Relaxed point defects in Ga3AlP4 (P-43m)

Each is one defect in a periodic cell, named by the atoms that it adds and removes. Nearby atoms may have rearranged, and its site needn't be the most stable one. Unless it was free, the lattice is the bulk crystal's, which may come from another functional.

Cl in place of one P atom (Al6ClGa18P23, charge +1, atomic moments summing to 0.3 μB), loosely relaxed in HSE06:
48
Lattice="-5.4598 -5.4598 5.4598 -5.4598 5.4598 5.4598 -5.4598 0 -10.9197" pbc="T T T"
P -6.836 1.323 -6.828
Ga -7.955 -2.496 -5.724
Al -5.443 -0.007 -5.459
Ga -8.202 2.711 -5.478
Cl -9.614 -4.196 -4.172
P -6.796 -1.371 -4.08
P -9.545 1.337 -4.116
P -4.078 1.345 -4.103
Ga -8.18 0 -2.75
Ga -10.909 2.712 -2.773
Ga -2.713 -0.018 -2.747
Ga -5.432 2.703 -2.737
Ga -11.153 -2.5 -2.527
P -9.509 -1.372 -1.364
P -4.085 -1.369 -1.384
P -12.258 1.325 -1.408
P -6.814 1.354 -1.387
P -9.583 4.054 -1.358
Ga -8.178 -2.757 0.014
Al -10.893 -0.008 -0.013
Al -5.457 -0.01 -0.027
Ga -8.165 2.704 -0.004
P -12.25 -1.408 1.311
P -6.816 -1.369 1.342
P -9.537 1.347 1.348
P -4.108 1.359 1.339
P -6.813 4.089 1.342
Ga -5.469 -2.76 2.683
Ga -8.179 -0.012 2.713
Ga -2.743 -0.003 2.682
Ga -10.875 2.705 2.712
Ga -5.466 2.717 2.707
Ga -13.439 -0.252 2.912
P -4.132 -1.356 4.042
P -6.813 -4.098 4.086
P -9.548 -1.369 4.074
P -12.271 1.372 4.077
P -6.814 1.35 4.074
Ga -8.216 -2.76 5.43
Al -10.907 -0.012 5.444
Al -5.452 0.005 5.444
Ga -8.182 2.716 5.422
Al -5.517 5.376 5.381
P -6.855 -1.355 6.766
P -9.553 1.368 6.79
P -6.825 4.081 6.812
Ga -8.215 0.001 8.153
P -9.542 -1.376 9.533

Cl in place of one P atom (Al6ClGa18P23), loosely relaxed in HSE06:
48
Lattice="-5.4598 -5.4598 5.4598 -5.4598 5.4598 5.4598 -5.4598 0 -10.9197" pbc="T T T"
P -6.83 -1.337 -9.524
Ga -8.174 0.056 -8.138
P -6.788 1.441 -6.852
Ga -8.023 -2.539 -5.651
Al -5.51 0.06 -5.462
Ga -8.192 2.684 -5.484
P -6.845 -1.339 -4.053
P -9.56 1.342 -4.095
P -4.077 1.342 -4.088
P -12.333 -1.332 -4.023
Ga -10.751 -2.841 -2.969
Ga -10.899 2.714 -2.774
Ga -5.449 -2.712 -2.718
Ga -8.259 -0.014 -2.667
Ga -2.711 0.003 -2.707
Ga -5.426 2.684 -2.717
P -12.254 1.369 -1.414
P -6.839 1.362 -1.361
P -6.842 -4.053 -1.344
P -9.638 -1.372 -1.35
P -4.101 -1.345 -1.347
P -9.607 4.098 -1.346
Ga -8.256 -2.681 0.004
Al -10.901 0.018 0.004
Al -5.483 0.002 0.009
Ga -8.196 2.732 0.012
Cl -14.511 0.782 0.844
P -12.22 -1.442 1.335
P -6.863 -1.342 1.375
P -4.096 1.34 1.353
P -9.572 1.393 1.386
P -6.823 4.1 1.366
Ga -5.503 -2.703 2.725
Ga -5.464 2.692 2.696
Ga -8.219 0.018 2.753
Ga -13.417 -0.248 2.921
P -4.105 4.044 4.045
P -6.825 -4.06 4.137
P -9.571 -1.368 4.111
P -4.157 -1.328 4.103
P -6.831 1.372 4.1
Al -5.519 5.353 5.358
Ga -8.193 -2.684 5.518
Al -10.922 0.02 5.472
Al -5.531 -0.002 5.521
Ga -8.189 2.747 5.464
P -9.599 1.427 6.827
Ga -8.243 0.031 8.162

Cl in place of one P atom (Al6ClGa18P23, charge -2), loosely relaxed in HSE06:
48
Lattice="-5.4598 -5.4598 5.4598 -5.4598 5.4598 5.4598 -5.4598 0 -10.9197" pbc="T T T"
P -6.834 -1.285 -9.542
P -6.925 1.385 -6.794
Ga -7.954 -2.583 -5.689
Al -5.46 0.043 -5.509
Ga -8.268 2.785 -5.486
Al -10.933 -5.033 -5.082
P -6.791 -1.32 -4.119
P -9.554 1.349 -4.12
Ga -11.173 -3.108 -3.154
Ga -5.418 2.649 -2.803
Ga -10.896 2.752 -2.814
Ga -8.259 -0.084 -2.717
Ga -2.675 -0.012 -2.713
P -9.706 -1.549 -1.571
P -12.192 1.354 -1.478
P -6.792 -3.962 -1.36
P -4.084 -1.334 -1.37
P -6.854 1.336 -1.41
P -9.616 4.105 -1.4
P -15.164 -1.203 -1.21
Ga -8.248 -2.652 -0.08
Al -10.88 -0.1 -0.095
Al -5.498 0.012 -0.006
Ga -8.209 2.753 -0.03
Cl -14.148 1.009 1.033
P -9.471 -4.145 1.314
P -12.209 -1.463 1.28
P -9.572 1.318 1.328
P -6.866 -1.345 1.356
P -4.129 1.39 1.39
P -6.813 4.084 1.372
Ga -5.522 -2.736 2.716
Ga -8.225 -0.003 2.74
Ga -10.888 2.76 2.694
Ga -2.786 -0.003 2.78
Ga -5.455 2.793 2.808
Ga -12.894 -0.687 3.409
P -6.837 -4.059 4.143
P -9.617 -1.372 4.066
P -4.183 -1.375 4.129
P -6.852 1.382 4.106
Al -10.991 0.006 5.402
Ga -8.244 -2.674 5.45
Al -5.543 0.01 5.517
Ga -8.191 2.764 5.487
P -9.601 1.393 6.818
P -6.97 -1.29 6.861
Ga -8.309 0.048 8.25

V in place of one Ga atom (Al6Ga17P24V, charge +2), relaxed in r2SCAN:
48
Lattice="-5.4598 -5.4598 5.4598 -5.4598 5.4598 5.4598 -5.4598 0 -10.9197" pbc="T T T"
P -6.79 1.407 -6.868
Ga -8.158 -2.678 -5.49
Al -10.891 0.014 -5.475
Al -5.408 0 -5.456
Ga -8.214 2.783 -5.433
P -12.259 -1.394 -4.056
P -6.807 -1.353 -4.107
P -9.548 1.367 -4.101
P -9.593 -4.045 -4.046
Ga -8.149 0.029 -2.774
V -10.92 -2.713 -2.723
Ga -13.687 0.028 -2.686
Ga -2.726 -0.02 -2.731
Ga -10.917 2.738 -2.731
Ga -5.457 2.722 -2.718
P -9.575 -1.39 -1.398
P -4.088 -1.373 -1.366
P -12.286 1.369 -1.359
P -6.821 1.356 -1.359
P -9.549 4.08 -1.361
Ga -8.156 -2.772 0.029
Al -10.944 0.016 0.017
Al -5.456 -0.014 -0.008
Al -0.049 0.002 -0.004
Ga -8.18 2.714 0.008
P -9.549 -4.09 1.377
P -12.28 -1.358 1.376
P -6.822 -1.361 1.361
P -9.541 1.35 1.361
P -4.108 1.371 1.366
P -6.824 4.085 1.364
Ga -5.457 -2.737 2.717
Ga -8.187 -0.014 2.731
Ga -2.75 -0.022 2.674
Ga -10.897 2.729 2.719
Ga -5.475 2.726 2.738
Ga -13.624 -0.021 2.787
P -6.826 -4.089 4.082
P -9.554 -1.361 4.099
P -4.095 -1.36 4.089
P -12.265 1.374 4.09
P -6.831 1.35 4.1
P -4.114 4.107 4.109
Ga -8.219 -2.771 5.429
Ga -8.195 2.714 5.45
Al -10.922 -0.012 5.466
P -9.554 1.357 6.818
P -6.826 4.079 6.82

V in place of one Ga atom (Al6Ga17P24V, atomic moments summing to 1.8 μB), relaxed in r2SCAN:
48
Lattice="-5.4598 -5.4598 5.4598 -5.4598 5.4598 5.4598 -5.4598 0 -10.9197" pbc="T T T"
P -9.558 -1.366 -6.819
P -6.834 1.35 -6.816
Ga -8.18 -2.729 -5.468
Al -5.451 -0.003 -5.454
Ga -8.195 2.73 -5.453
P -9.544 -4.106 -4.099
P -6.822 -1.366 -4.095
P -9.553 1.367 -4.093
V -10.92 -2.721 -2.727
Ga -8.177 0.009 -2.736
Ga -2.73 -0.007 -2.73
Ga -10.917 2.732 -2.729
P -4.097 -1.366 -1.362
P -12.282 1.367 -1.367
P -6.818 1.368 -1.364
P -9.55 4.091 -1.361
P -9.541 -1.35 -1.35
Ga -8.178 -2.735 0.008
Al -10.919 0.012 0.007
Al -5.457 0.002 0.001
Al -0.004 -0.001 -0.004
Ga -8.185 2.727 0.001
P -9.548 -4.095 1.369
P -12.277 -1.367 1.361
P -6.818 -1.364 1.367
P -9.547 1.369 1.371
P -4.094 1.364 1.365
P -6.82 4.094 1.364
Ga -10.915 -2.731 2.727
Ga -5.458 -2.732 2.733
Ga -13.64 -0.012 2.733
Ga -8.185 -0.004 2.729
Ga -2.734 -0.013 2.727
Ga -10.917 2.729 2.73
Ga -5.458 2.728 2.728
P -6.827 -4.097 4.089
P -9.555 -1.361 4.091
P -12.279 1.364 4.095
P -6.826 1.369 4.091
P -4.096 4.094 4.095
Ga -8.197 -2.736 5.449
Al -10.92 0.001 5.46
Al -5.457 0.011 5.455
Ga -8.19 2.728 5.459
P -6.837 -1.352 6.811
P -9.557 1.368 6.823
P -6.822 4.091 6.822
Ga -8.199 0.008 8.194

V in place of one Ga atom (Al6Ga17P24V, charge -2, atomic moments summing to 2.7 μB), relaxed in r2SCAN:
48
Lattice="-5.4598 -5.4598 5.4598 -5.4598 5.4598 5.4598 -5.4598 0 -10.9197" pbc="T T T"
P -6.822 -1.345 -9.542
Ga -8.205 0.008 -8.153
P -9.551 -1.394 -6.804
P -6.874 1.348 -6.782
Ga -8.161 -2.782 -5.469
Al -5.483 0.017 -5.459
Al -10.895 -5.436 -5.447
Ga -8.215 2.686 -5.449
P -9.53 -4.075 -4.12
P -6.818 -1.383 -4.097
P -9.573 1.337 -4.074
V -10.935 -2.744 -2.704
Ga -5.465 -2.734 -2.724
Ga -8.186 -0.026 -2.708
Ga -2.731 -0.002 -2.73
Ga -10.917 2.717 -2.73
P -6.829 -4.092 -1.355
P -4.1 -1.359 -1.357
P -12.258 1.334 -1.391
P -6.809 1.388 -1.373
P -9.556 4.117 -1.374
P -9.511 -1.38 -1.337
Ga -8.172 -2.7 0.018
Al -10.889 -0.03 -0.018
Al -5.461 0.017 0.008
Ga -8.192 2.75 -0.017
P -12.289 -1.378 1.344
P -9.543 -4.095 1.362
P -6.798 -1.345 1.399
P -9.552 1.381 1.358
P -4.088 1.37 1.355
P -6.818 4.105 1.356
Ga -10.917 -2.716 2.705
Ga -13.648 0.022 2.688
Ga -8.182 0.03 2.73
Ga -5.45 2.733 2.722
Ga -5.457 -2.732 2.753
P -6.835 -4.101 4.098
P -9.572 -1.34 4.062
P -6.813 1.384 4.099
P -4.099 4.085 4.099
Ga -8.202 -2.702 5.439
Al -10.915 0.016 5.451
Al -5.476 -0.031 5.473
Ga -8.178 2.747 5.473
P -6.844 -1.39 6.783
P -9.555 1.377 6.829
Ga -8.175 -0.037 8.158

V in place of one Ga atom (Al6Ga17P24V, charge -4, atomic moments summing to 2.1 μB), relaxed in r2SCAN:
48
Lattice="-5.4598 -5.4598 5.4598 -5.4598 5.4598 5.4598 -5.4598 0 -10.9197" pbc="T T T"
P -6.816 -1.335 -9.541
Ga -8.205 0.012 -8.153
P -9.552 -1.39 -6.801
P -6.885 1.357 -6.765
P -9.564 4.088 -6.808
Ga -8.149 -2.784 -5.483
Al -5.477 0.024 -5.459
Al -10.898 -5.423 -5.444
Al -10.937 -0.038 -5.44
Ga -8.228 2.69 -5.435
P -9.529 -4.049 -4.124
P -6.81 -1.386 -4.107
P -9.581 1.327 -4.065
V -10.947 -2.772 -2.698
Ga -8.186 -0.04 -2.707
Ga -2.731 -0.002 -2.731
Ga -10.917 2.715 -2.729
P -6.823 -4.095 -1.357
P -4.103 -1.351 -1.355
P -12.249 1.322 -1.396
P -6.81 1.385 -1.369
P -9.561 4.128 -1.374
P -9.516 -1.409 -1.348
Ga -8.157 -2.702 0.02
Al -10.882 -0.042 -0.028
Al -5.458 0.022 0.007
Ga -8.191 2.758 -0.022
P -12.289 -1.372 1.339
P -9.549 1.375 1.348
P -9.54 -4.092 1.361
P -6.788 -1.335 1.401
P -4.091 1.371 1.359
P -6.816 4.111 1.357
Ga -10.921 -2.717 2.705
Ga -13.652 0.031 2.684
Ga -8.182 0.032 2.73
Ga -10.917 2.721 2.732
Ga -5.456 2.731 2.727
Ga -5.454 -2.732 2.751
P -6.838 -4.097 4.096
P -9.583 -1.333 4.061
P -6.815 1.379 4.108
Ga -8.21 -2.703 5.435
Al -10.917 0.018 5.452
Ga -8.177 2.757 5.473
P -6.837 -1.409 6.789
P -9.555 1.377 6.822
Ga -8.175 -0.043 8.155

V in place of one Ga atom (Al6Ga17P24V, charge -3, atomic moments summing to 3.1 μB), relaxed in r2SCAN:
48
Lattice="-5.4598 -5.4598 5.4598 -5.4598 5.4598 5.4598 -5.4598 0 -10.9197" pbc="T T T"
P -6.823 -1.355 -9.543
Ga -8.194 -0.01 -8.135
P -9.575 -1.396 -6.792
P -6.851 1.341 -6.803
Al -5.488 0.011 -5.471
Ga -8.191 2.673 -5.472
Ga -8.183 -2.784 -5.449
Al -10.947 -0.024 -5.428
P -9.521 -4.124 -4.121
P -6.825 -1.378 -4.092
P -9.567 1.344 -4.077
V -10.912 -2.77 -2.73
Ga -5.475 -2.729 -2.721
Ga -8.193 -0.017 -2.699
Ga -2.729 -0.003 -2.73
Ga -10.918 2.707 -2.729
P -6.839 -4.098 -1.364
P -9.54 -1.361 -1.36
P -4.106 -1.353 -1.356
P -12.268 1.344 -1.382
P -6.798 1.397 -1.37
P -9.555 4.107 -1.374
Ga -8.195 -2.687 -0.011
Al -16.351 0.008 0.012
Al -10.888 -0.023 -0.028
Al -5.457 0.024 0.011
Ga -8.193 2.749 -0.012
P -12.262 -1.398 1.333
P -9.539 -4.1 1.352
P -6.814 -1.332 1.389
P -9.562 1.388 1.365
P -4.074 1.36 1.364
P -6.812 4.106 1.358
Ga -10.896 -2.717 2.706
Ga -13.64 -0.011 2.677
Ga -8.187 0.043 2.731
Ga -5.44 2.73 2.718
Ga -5.477 -2.72 2.753
P -6.835 -4.1 4.106
P -9.562 -1.333 4.075
P -6.81 1.389 4.096
P -4.092 4.081 4.092
Al -10.921 0.023 5.45
Ga -8.178 -2.688 5.471
Ga -8.182 2.75 5.469
P -6.835 -1.364 6.825
P -9.576 1.396 6.826
Ga -8.184 -0.015 8.159

V in place of one Ga atom (Al6Ga17P24V, charge -1, atomic moments summing to 2.4 μB), relaxed in r2SCAN:
48
Lattice="-5.4598 -5.4598 5.4598 -5.4598 5.4598 5.4598 -5.4598 0 -10.9197" pbc="T T T"
P -6.818 -1.348 -9.553
P -6.918 1.323 -6.729
Ga -8.156 -2.74 -5.491
Al -10.926 -0.006 -5.449
Al -5.472 -0.001 -5.44
Ga -8.226 2.732 -5.423
P -9.498 -4.086 -4.151
P -12.256 -1.371 -4.094
P -6.821 -1.377 -4.087
P -9.569 1.36 -4.072
V -10.949 -2.848 -2.698
Ga -8.189 -0.009 -2.715
Ga -2.729 0.002 -2.731
Ga -10.918 2.728 -2.729
P -6.825 -4.092 -1.356
P -9.56 -1.37 -1.386
P -4.096 -1.363 -1.363
P -12.264 1.357 -1.387
P -6.814 1.38 -1.368
P -9.555 4.113 -1.369
Ga -8.196 -2.698 -0.01
Al -16.357 0.015 -0.006
Al -10.899 -0.012 -0.021
Al -5.457 0.013 0
Ga -8.19 2.74 -0.009
P -9.543 -4.09 1.363
P -12.274 -1.365 1.358
P -6.816 -1.356 1.369
P -9.551 1.372 1.362
P -4.088 1.372 1.357
P -6.819 4.099 1.362
Ga -10.911 -2.725 2.721
Ga -5.461 -2.734 2.736
Ga -13.64 0.01 2.705
Ga -8.183 0.013 2.728
Ga -2.748 -0.007 2.745
Ga -10.922 2.723 2.734
Ga -5.451 2.732 2.725
P -6.832 -4.094 4.095
P -9.555 -1.352 4.089
P -4.104 -1.377 4.102
P -6.817 1.377 4.092
Ga -8.176 -2.698 5.464
Al -10.917 0.011 5.459
Ga -8.181 2.739 5.464
P -9.552 1.373 6.825
Ga -8.171 -0.016 8.165
P -9.553 -1.363 9.549

V in place of one Ga atom (Al6Ga17P24V, charge +1, atomic moments summing to 1 μB), relaxed in r2SCAN:
48
Lattice="-5.4598 -5.4598 5.4598 -5.4598 5.4598 5.4598 -5.4598 0 -10.9197" pbc="T T T"
P -6.837 1.385 -6.856
Ga -8.168 -2.696 -5.481
Al -10.905 0 -5.458
Al -5.429 0.011 -5.468
Ga -8.208 2.763 -5.441
P -9.544 -4.07 -4.057
P -12.299 -1.377 -4.058
P -6.81 -1.351 -4.108
P -9.553 1.369 -4.099
Ga -8.155 0.029 -2.762
V -10.918 -2.718 -2.722
Ga -2.727 -0.016 -2.731
Ga -10.918 2.737 -2.73
Ga -5.452 2.725 -2.726
P -9.534 -1.371 -1.397
P -4.092 -1.374 -1.367
P -12.283 1.37 -1.36
P -6.816 1.365 -1.363
P -9.549 4.086 -1.36
Ga -8.167 -2.755 0.016
Al -10.93 0.003 0
Al -5.456 -0.007 -0.005
Al -0.026 0.012 0.008
Ga -8.183 2.719 0.004
P -9.547 -4.094 1.371
P -12.275 -1.364 1.367
P -6.822 -1.363 1.362
P -9.544 1.351 1.36
P -4.101 1.365 1.367
P -6.822 4.085 1.367
Ga -5.463 -2.737 2.725
Ga -8.187 -0.012 2.73
Ga -2.744 -0.02 2.703
Ga -10.908 2.726 2.718
Ga -5.466 2.724 2.74
Ga -13.631 -0.02 2.757
P -6.828 -4.095 4.089
P -9.553 -1.361 4.097
P -4.102 -1.365 4.093
P -12.272 1.365 4.092
P -6.828 1.35 4.101
P -4.109 4.109 4.108
Ga -8.207 -2.754 5.443
Al -10.921 -0.006 5.465
Ga -8.191 2.719 5.454
P -9.559 1.365 6.821
P -6.826 4.086 6.82
Ga -8.219 0.028 8.219

V in place of one Ga atom (Al6Ga17P24V, charge +2), relaxed in HSE06:
48
Lattice="-5.4598 -5.4598 5.4598 -5.4598 5.4598 5.4598 -5.4598 0 -10.9197" pbc="T T T"
P -6.782 1.415 -6.875
Ga -8.164 -2.67 -5.486
Al -10.884 0.009 -5.468
Al -5.403 0.007 -5.46
Ga -8.209 2.789 -5.435
P -6.802 -1.35 -4.113
P -9.545 1.37 -4.104
P -9.604 -4.037 -4.037
P -12.245 -1.409 -4.048
Ga -8.155 0.023 -2.78
V -10.922 -2.719 -2.722
Ga -13.678 0.024 -2.681
Ga -2.727 -0.012 -2.729
Ga -10.916 2.738 -2.731
Ga -5.458 2.727 -2.705
P -9.59 -1.404 -1.408
P -4.089 -1.371 -1.368
P -6.83 1.348 -1.359
P -12.289 1.375 -1.354
P -9.551 4.081 -1.361
Ga -8.159 -2.782 0.021
Al -10.952 0.01 0.011
Al -5.455 -0.013 -0.009
Al -0.052 0.007 -0.001
Ga -8.18 2.718 0.008
P -6.83 -1.361 1.349
P -9.544 1.341 1.349
P -9.556 -4.085 1.381
P -12.281 -1.355 1.381
P -4.116 1.371 1.374
P -6.826 4.089 1.369
Ga -5.454 -2.733 2.704
Ga -8.187 -0.014 2.729
Ga -2.746 -0.018 2.669
Ga -10.892 2.727 2.712
Ga -5.483 2.727 2.746
Ga -13.629 -0.016 2.791
P -6.817 -4.084 4.079
P -9.545 -1.359 4.109
P -4.096 -1.357 4.083
P -6.829 1.339 4.11
P -12.258 1.372 4.087
P -4.115 4.111 4.112
Ga -8.217 -2.783 5.435
Ga -8.194 2.717 5.449
Al -10.922 -0.013 5.469
P -9.544 1.348 6.817
P -6.823 4.08 6.82

V in place of one Ga atom (Al6Ga17P24V, charge -1, atomic moments summing to 2.4 μB), relaxed in HSE06:
48
Lattice="-5.4598 -5.4598 5.4598 -5.4598 5.4598 5.4598 -5.4598 0 -10.9197" pbc="T T T"
P -6.814 -1.342 -9.555
Ga -8.208 -0.013 -8.166
P -6.924 1.305 -6.715
Ga -8.156 -2.74 -5.488
Al -5.48 -0.011 -5.435
Ga -8.226 2.73 -5.426
P -9.495 -4.094 -4.161
P -12.265 -1.36 -4.104
P -6.819 -1.383 -4.073
P -9.575 1.365 -4.073
V -10.953 -2.847 -2.694
Ga -5.463 -2.737 -2.71
Ga -8.194 -0.007 -2.714
Ga -2.729 0.006 -2.732
Ga -10.92 2.734 -2.727
P -6.833 -4.103 -1.355
P -9.549 -1.36 -1.376
P -4.092 -1.359 -1.356
P -12.261 1.36 -1.383
P -6.811 1.379 -1.374
P -9.556 4.118 -1.368
Ga -8.194 -2.695 -0.011
Al -16.346 0.009 -0.011
Al -10.891 -0.009 -0.02
Al -5.458 0.014 0.001
Ga -8.193 2.738 -0.013
P -9.544 -4.094 1.354
P -12.267 -1.368 1.353
P -6.816 -1.355 1.371
P -9.558 1.378 1.367
P -4.081 1.365 1.356
P -6.823 4.103 1.354
Ga -10.907 -2.726 2.716
Ga -5.467 -2.734 2.739
Ga -13.643 0.006 2.693
Ga -8.183 0.018 2.727
Ga -5.45 2.733 2.713
P -6.831 -4.098 4.102
P -9.554 -1.352 4.084
P -4.111 -1.381 4.104
P -6.81 1.381 4.088
Ga -8.176 -2.693 5.464
Al -10.914 0.011 5.456
Al -5.471 -0.004 5.47
Ga -8.177 2.739 5.467
P -9.556 1.375 6.828
Ga -8.168 -0.012 8.163
P -9.551 -1.369 9.538

V in place of one Ga atom (Al6Ga17P24V, charge -2, atomic moments summing to 2.8 μB), relaxed in HSE06:
48
Lattice="-5.4598 -5.4598 5.4598 -5.4598 5.4598 5.4598 -5.4598 0 -10.9197" pbc="T T T"
P -6.818 -1.344 -9.546
Ga -8.198 0.003 -8.147
P -9.556 -1.39 -6.8
P -6.876 1.339 -6.781
Ga -8.168 -2.779 -5.459
Al -5.492 0.013 -5.466
Ga -8.209 2.689 -5.46
Al -10.885 -5.436 -5.445
P -9.526 -4.087 -4.123
P -6.816 -1.381 -4.089
P -9.57 1.345 -4.078
V -10.93 -2.741 -2.698
Ga -5.467 -2.729 -2.714
Ga -8.191 -0.023 -2.707
Ga -2.733 0.004 -2.733
Ga -10.92 2.716 -2.73
P -6.83 -4.1 -1.357
P -4.093 -1.359 -1.351
P -12.262 1.339 -1.383
P -6.804 1.387 -1.376
P -9.559 4.115 -1.375
P -9.503 -1.363 -1.328
Ga -8.177 -2.7 0.01
Al -10.884 -0.024 -0.019
Al -5.461 0.016 0.007
Ga -8.198 2.742 -0.021
P -12.283 -1.376 1.337
P -9.549 -4.099 1.352
P -6.799 -1.352 1.395
P -9.558 1.384 1.369
P -4.085 1.362 1.357
P -6.823 4.103 1.351
Ga -10.916 -2.716 2.699
Ga -13.652 0.016 2.681
Ga -8.182 0.026 2.731
Ga -5.446 2.737 2.715
Ga -5.461 -2.729 2.761
P -6.835 -4.106 4.103
P -9.572 -1.348 4.063
P -6.805 1.384 4.091
P -4.098 4.09 4.09
Ga -8.196 -2.7 5.448
Al -10.915 0.013 5.45
Al -5.48 -0.03 5.481
Ga -8.172 2.739 5.476
P -6.85 -1.379 6.783
P -9.566 1.379 6.831
Ga -8.174 -0.029 8.154

V in place of one Ga atom (Al6Ga17P24V, charge -4, atomic moments summing to 2.3 μB), relaxed in HSE06:
48
Lattice="-5.4598 -5.4598 5.4598 -5.4598 5.4598 5.4598 -5.4598 0 -10.9197" pbc="T T T"
P -6.817 -1.335 -9.545
Ga -8.201 0.014 -8.152
P -9.549 -1.386 -6.8
P -6.886 1.351 -6.762
Ga -8.148 -2.781 -5.478
Al -5.482 0.022 -5.46
Al -10.892 -5.426 -5.445
Ga -8.227 2.691 -5.44
P -9.523 -4.062 -4.131
P -6.807 -1.385 -4.1
P -9.583 1.333 -4.07
V -10.943 -2.764 -2.698
Ga -8.188 -0.035 -2.709
Ga -2.732 0.003 -2.732
Ga -10.918 2.719 -2.729
P -6.825 -4.095 -1.355
P -4.096 -1.354 -1.354
P -12.25 1.327 -1.392
P -6.807 1.379 -1.37
P -9.56 4.127 -1.372
P -9.508 -1.39 -1.337
Ga -8.161 -2.699 0.02
Al -10.88 -0.035 -0.023
Al -5.456 0.018 0.008
Ga -8.192 2.75 -0.024
P -12.29 -1.37 1.336
P -9.543 -4.093 1.358
P -6.784 -1.344 1.4
P -9.547 1.376 1.356
P -4.091 1.37 1.357
P -6.822 4.108 1.355
Ga -10.926 -2.719 2.699
Ga -13.652 0.029 2.683
Ga -8.183 0.022 2.73
Ga -10.917 2.722 2.738
Ga -5.456 2.732 2.723
Ga -5.451 -2.732 2.758
P -6.837 -4.1 4.099
P -9.588 -1.341 4.061
P -6.818 1.378 4.101
P -4.105 4.088 4.104
Ga -8.209 -2.701 5.435
Al -10.919 0.015 5.452
Al -5.481 -0.034 5.477
Ga -8.176 2.75 5.477
P -6.846 -1.396 6.782
P -9.561 1.373 6.825
Ga -8.174 -0.04 8.155

V in place of one Ga atom (Al6Ga17P24V, charge -3, atomic moments summing to 3 μB), relaxed in HSE06:
48
Lattice="-5.4598 -5.4598 5.4598 -5.4598 5.4598 5.4598 -5.4598 0 -10.9197" pbc="T T T"
P -6.82 -1.353 -9.545
Ga -8.194 -0.011 -8.139
P -9.574 -1.393 -6.792
P -6.863 1.33 -6.786
Ga -8.181 -2.78 -5.45
Al -5.488 0.005 -5.465
Ga -8.194 2.677 -5.47
P -9.511 -4.135 -4.138
P -6.825 -1.379 -4.084
P -9.568 1.348 -4.079
V -10.912 -2.794 -2.73
Ga -5.473 -2.726 -2.714
Ga -8.192 -0.008 -2.699
Ga -2.729 0.001 -2.731
Ga -10.918 2.705 -2.731
P -6.841 -4.102 -1.364
P -4.098 -1.351 -1.354
P -9.546 -1.339 -1.363
P -12.267 1.35 -1.379
P -6.794 1.394 -1.367
P -9.558 4.107 -1.372
Ga -8.208 -2.683 -0.024
Al -16.35 0.002 0.006
Al -10.887 -0.012 -0.022
Al -5.456 0.015 0.011
Ga -8.195 2.747 -0.014
P -9.544 -4.098 1.349
P -12.261 -1.393 1.333
P -6.819 -1.344 1.378
P -9.56 1.388 1.374
P -4.075 1.357 1.361
P -6.818 4.109 1.357
Ga -10.898 -2.714 2.708
Ga -13.643 -0.013 2.679
Ga -8.186 0.025 2.732
Ga -5.442 2.733 2.714
Ga -5.476 -2.717 2.751
P -6.831 -4.1 4.109
P -9.558 -1.342 4.086
P -6.812 1.388 4.088
P -4.091 4.08 4.085
Al -10.923 0.015 5.45
Ga -8.165 -2.684 5.483
Al -5.488 -0.015 5.486
Ga -8.179 2.747 5.472
P -6.828 -1.342 6.827
P -9.58 1.392 6.825
Ga -8.183 -0.006 8.16

Mn in place of one Al atom (Al5Ga18MnP24, charge +4, atomic moments summing to 3.4 μB), loosely relaxed in r2SCAN:
48
Lattice="-5.4598 -5.4598 5.4598 -5.4598 5.4598 5.4598 -5.4598 0 -10.9197" pbc="T T T"
Ga -8.195 0.047 -8.181
P -6.84 1.401 -6.809
Ga -8.178 -2.714 -5.522
Al -5.469 0.004 -5.446
Ga -8.203 2.739 -5.412
P -9.606 -4.139 -4.156
P -12.293 -1.35 -4.084
P -6.843 -1.383 -4.088
P -9.552 1.36 -4.087
P -4.09 1.367 -4.07
Ga -10.959 -2.728 -2.731
Ga -8.185 -0.01 -2.739
Ga -2.73 -0.035 -2.727
Ga -10.865 2.74 -2.74
Ga -5.457 2.718 -2.727
P -6.841 -4.099 -1.379
P -9.549 -1.393 -1.377
P -4.123 -1.358 -1.362
P -12.276 1.393 -1.387
P -6.84 1.362 -1.356
P -9.563 4.112 -1.353
Ga -8.177 -2.75 -0.003
Al -10.909 -0.007 -0.025
Al -5.472 0.001 0.021
Ga -8.191 2.724 -0.006
P -1.328 -1.304 1.315
P -12.268 -1.36 1.374
P -6.84 -1.39 1.381
P -9.557 1.357 1.37
P -4.108 1.399 1.385
P -6.838 4.109 1.354
Ga -5.403 -2.717 2.719
Ga -13.646 -0.035 2.721
Ga -8.187 -0.014 2.723
Ga -10.92 2.719 2.71
Ga -5.516 2.739 2.735
P -6.763 -4.142 4.144
P -9.535 -1.391 4.1
P -4.085 -1.34 4.083
P -6.837 1.359 4.089
Al -10.904 -0.007 5.438
Ga -8.182 2.738 5.402
Mn -5.467 -5.45 5.466
Ga -8.189 -2.728 5.506
Al -5.462 0.013 5.459
P -9.543 1.391 6.812
Ga -8.182 0.041 8.174
P -9.61 -1.291 9.61
